Relaxed point defects in Zr2N2S (P63/mmc)

Each is one defect in a periodic cell, named by the atoms that it adds and removes. Nearby atoms may have rearranged, and its site needn't be the most stable one. Unless it was free, the lattice is the bulk crystal's, which may come from another functional.

Zr in place of one S atom (N28S13Zr29, charge +6), relaxed in r2SCAN:
70
Lattice="7.2335 6.2644 0 -1.8084 9.3966 0 0 0 12.871" pbc="T T T"
N 3.554 4.138 0.781
N -0.03 4.244 0.817
N 1.936 7.281 0.794
N 5.481 7.334 0.859
N -0.05 10.425 0.855
N 3.601 10.46 0.854
Zr 5.239 5.288 1.04
Zr 0.21 8.385 1.072
N 5.426 13.801 1.121
Zr 0.01 2.178 1.2
Zr 1.817 5.207 1.234
Zr 5.394 11.435 1.231
Zr 3.665 8.377 1.314
Zr 1.761 11.471 1.266
S 1.775 3.113 3.213
S 3.696 6.244 3.213
S 0.088 6.286 3.211
S 1.759 9.388 3.211
S 5.463 9.407 3.212
S 3.514 12.514 3.212
Zr 5.392 13.937 3.212
Zr 3.666 8.378 5.109
Zr 0.012 2.178 5.226
Zr 1.817 5.209 5.19
Zr 5.395 11.435 5.194
Zr 1.761 11.473 5.159
N 5.426 13.802 5.299
Zr 5.239 5.289 5.386
Zr 0.209 8.386 5.352
N 3.552 4.137 5.644
N -0.031 4.243 5.609
N 1.936 7.281 5.63
N 5.481 7.333 5.565
N -0.048 10.424 5.57
N 3.601 10.458 5.57
N 0.012 2.162 7.346
N 3.679 8.396 7.321
N 1.769 11.461 7.326
N 5.39 11.624 7.276
N 1.805 5.224 7.362
N 5.407 5.236 7.396
N 0.036 8.335 7.378
Zr 3.565 4.14 7.843
Zr -0.016 4.253 7.805
Zr 1.901 7.304 7.831
Zr 5.445 7.387 7.821
Zr -0.016 10.468 7.819
Zr 3.596 10.467 7.782
Zr 5.425 13.621 7.855
S 0.005 0.04 9.649
S 1.785 3.142 9.648
S -0.011 6.3 9.649
S 3.646 6.284 9.648
S 1.833 9.41 9.648
S 5.427 9.482 9.647
S 3.616 12.539 9.649
Zr 5.428 13.621 11.446
Zr 3.566 4.141 11.454
Zr -0.016 4.253 11.492
Zr 1.901 7.305 11.466
Zr 5.444 7.388 11.477
Zr -0.018 10.471 11.478
Zr 3.595 10.468 11.515
N 0.011 2.163 11.949
N 1.805 5.223 11.934
N 5.407 5.237 11.899
N 0.034 8.335 11.918
N 3.677 8.396 11.974
N 1.767 11.461 11.97
N 5.39 11.62 12.02

Zr in place of one S atom (N28S13Zr29, charge +3, atomic moments summing to 0.4 μB), relaxed in r2SCAN:
70
Lattice="7.2335 6.2644 0 -1.8084 9.3966 0 0 0 12.871" pbc="T T T"
N 3.534 4.136 0.793
N -0.031 4.225 0.846
N 1.927 7.284 0.799
N 5.471 7.312 0.863
N -0.025 10.424 0.851
N 3.612 10.466 0.867
N 5.424 13.738 1.008
Zr 5.263 5.234 1.106
Zr 0.17 8.355 1.118
Zr 0.011 2.135 1.259
Zr 1.798 5.216 1.256
Zr 3.667 8.375 1.307
Zr 1.778 11.474 1.282
Zr 5.405 11.499 1.279
S 1.778 3.12 3.211
S 3.671 6.253 3.213
S 0.028 6.365 3.212
S 1.781 9.403 3.212
S 5.451 9.419 3.212
S 3.582 12.609 3.212
Zr 5.411 14.334 3.212
Zr 3.667 8.377 5.119
Zr 1.779 11.476 5.144
Zr 5.407 11.499 5.146
Zr 0.01 2.135 5.165
Zr 1.799 5.217 5.169
Zr 5.265 5.236 5.315
Zr 0.169 8.357 5.306
N 5.425 13.734 5.417
N 3.534 4.136 5.633
N -0.03 4.223 5.579
N 1.925 7.285 5.626
N 5.47 7.314 5.562
N -0.024 10.425 5.574
N 3.612 10.465 5.558
N 0.012 2.136 7.321
N 3.673 8.39 7.318
N 1.787 11.469 7.324
N 5.403 11.578 7.274
N 1.792 5.227 7.351
N 5.395 5.232 7.388
N 0.037 8.343 7.383
Zr -0.022 4.227 7.772
Zr 3.57 4.15 7.822
Zr 1.878 7.307 7.816
Zr 5.447 7.357 7.791
Zr -0.007 10.461 7.794
Zr 3.612 10.467 7.761
Zr 5.423 13.613 7.781
S 0.007 0.024 9.648
S 1.788 3.137 9.648
S -0.019 6.282 9.648
S 3.632 6.283 9.649
S 1.841 9.411 9.649
S 5.434 9.456 9.648
S 3.622 12.533 9.648
Zr -0.022 4.227 11.523
Zr 3.569 4.151 11.474
Zr 1.878 7.308 11.481
Zr 5.446 7.359 11.506
Zr -0.008 10.461 11.501
Zr 3.611 10.468 11.536
Zr 5.422 13.613 11.516
N 1.791 5.225 11.946
N 5.394 5.231 11.905
N 0.035 8.342 11.912
N 0.011 2.137 11.974
N 3.673 8.39 11.978
N 1.785 11.468 11.973
N 5.402 11.577 12.022

Zr in place of one S atom (N28S13Zr29, charge +1, atomic moments summing to 0.6 μB), relaxed in r2SCAN:
70
Lattice="7.2335 6.2644 0 -1.8084 9.3966 0 0 0 12.871" pbc="T T T"
N -0.015 4.189 0.844
N 3.546 4.162 0.808
N 1.899 7.295 0.807
N 5.435 7.358 0.843
N 0.007 10.469 0.838
N 3.615 10.465 0.847
N 5.425 13.683 1.008
Zr 5.267 5.287 1.197
Zr 0.169 8.4 1.208
Zr 0.01 2.096 1.296
Zr 1.795 5.217 1.265
Zr 3.644 8.381 1.297
Zr 1.793 11.494 1.276
Zr 5.42 11.466 1.258
S 1.784 3.108 3.211
S 0.076 6.257 3.213
S 3.59 6.266 3.212
S 1.847 9.42 3.213
S 5.448 9.411 3.211
S 3.52 12.533 3.214
Zr 5.419 14.131 3.212
Zr 0.009 2.096 5.127
Zr 3.644 8.38 5.129
Zr 1.794 5.218 5.161
Zr 5.267 5.281 5.228
Zr 0.168 8.404 5.216
Zr 1.794 11.495 5.15
Zr 5.422 11.466 5.166
N 5.425 13.681 5.416
N -0.014 4.187 5.581
N 3.545 4.161 5.62
N 1.897 7.294 5.618
N 5.436 7.356 5.579
N 0.007 10.472 5.587
N 3.618 10.463 5.578
N 0.008 2.114 7.321
N 1.794 5.233 7.346
N 3.637 8.393 7.332
N 1.81 11.497 7.335
N 5.422 11.547 7.288
N 5.412 5.254 7.355
N 0.016 8.373 7.352
Zr 5.428 13.623 7.73
Zr -0.008 4.204 7.768
Zr 3.595 4.18 7.802
Zr 1.84 7.322 7.796
Zr 5.435 7.355 7.777
Zr -0.001 10.471 7.78
Zr 3.615 10.472 7.768
S 0.007 0.02 9.648
S 1.802 3.15 9.647
S -0.018 6.29 9.647
S 3.622 6.289 9.649
S 1.826 9.42 9.649
S 5.435 9.447 9.647
S 3.637 12.554 9.648
Zr -0.008 4.205 11.528
Zr 3.595 4.182 11.497
Zr 1.84 7.323 11.5
Zr 5.432 7.358 11.517
Zr -0.003 10.47 11.514
Zr 3.612 10.473 11.529
Zr 5.425 13.623 11.567
N 5.414 5.255 11.938
N 0.016 8.371 11.945
N 0.008 2.116 11.973
N 1.793 5.231 11.952
N 3.637 8.394 11.962
N 1.806 11.498 11.962
N 5.419 11.546 12.008

Zr in place of one S atom (N28S13Zr29, charge +5, atomic moments summing to 0.5 μB), loosely relaxed in r2SCAN:
70
Lattice="7.2335 6.2644 0 -1.8084 9.3966 0 0 0 12.871" pbc="T T T"
N -0.019 4.222 0.831
N 3.565 4.159 0.793
N 1.907 7.296 0.811
N -0.028 10.455 0.848
N 3.597 10.455 0.85
N 5.462 7.343 0.855
Zr 5.258 5.298 1.068
Zr 0.19 8.421 1.122
N 5.421 13.741 1.109
Zr 0.011 2.154 1.236
Zr 1.814 5.214 1.24
Zr 5.396 11.415 1.225
Zr 3.651 8.378 1.314
Zr 1.769 11.488 1.269
S 1.778 3.114 3.212
S 3.687 6.244 3.213
S 0.127 6.285 3.212
S 1.787 9.407 3.212
S 5.462 9.403 3.211
S 3.487 12.476 3.212
Zr 5.403 13.884 3.21
Zr 3.651 8.379 5.112
Zr 0.011 2.155 5.19
Zr 1.815 5.216 5.184
Zr 5.396 11.418 5.2
Zr 1.77 11.489 5.156
Zr 0.189 8.422 5.305
N 5.423 13.743 5.312
Zr 5.26 5.298 5.355
N -0.021 4.222 5.594
N 3.564 4.159 5.631
N 1.906 7.295 5.614
N 5.462 7.344 5.569
N -0.026 10.455 5.577
N 3.599 10.454 5.574
N 0.01 2.152 7.333
N 3.659 8.394 7.324
N 1.784 11.48 7.33
N 5.401 11.601 7.284
N 1.804 5.231 7.353
N 5.417 5.24 7.377
N 0.021 8.347 7.352
Zr -0.008 4.238 7.788
Zr 3.576 4.156 7.823
Zr 1.876 7.313 7.808
Zr 5.441 7.385 7.799
Zr -0.012 10.475 7.797
Zr 3.596 10.467 7.777
Zr 5.43 13.618 7.825
S 0.008 0.037 9.648
S 1.791 3.147 9.648
S -0.013 6.303 9.649
S 3.642 6.287 9.648
S 1.816 9.413 9.65
S 5.43 9.47 9.647
S 3.625 12.55 9.648
Zr -0.009 4.238 11.507
Zr 3.576 4.156 11.472
Zr 1.877 7.314 11.489
Zr 5.44 7.385 11.498
Zr -0.014 10.477 11.498
Zr 3.595 10.467 11.519
Zr 5.433 13.617 11.474
N 1.804 5.23 11.943
N 5.416 5.24 11.917
N 0.019 8.345 11.947
N 0.009 2.153 11.963
N 3.659 8.393 11.972
N 1.782 11.479 11.966
N 5.402 11.597 12.012
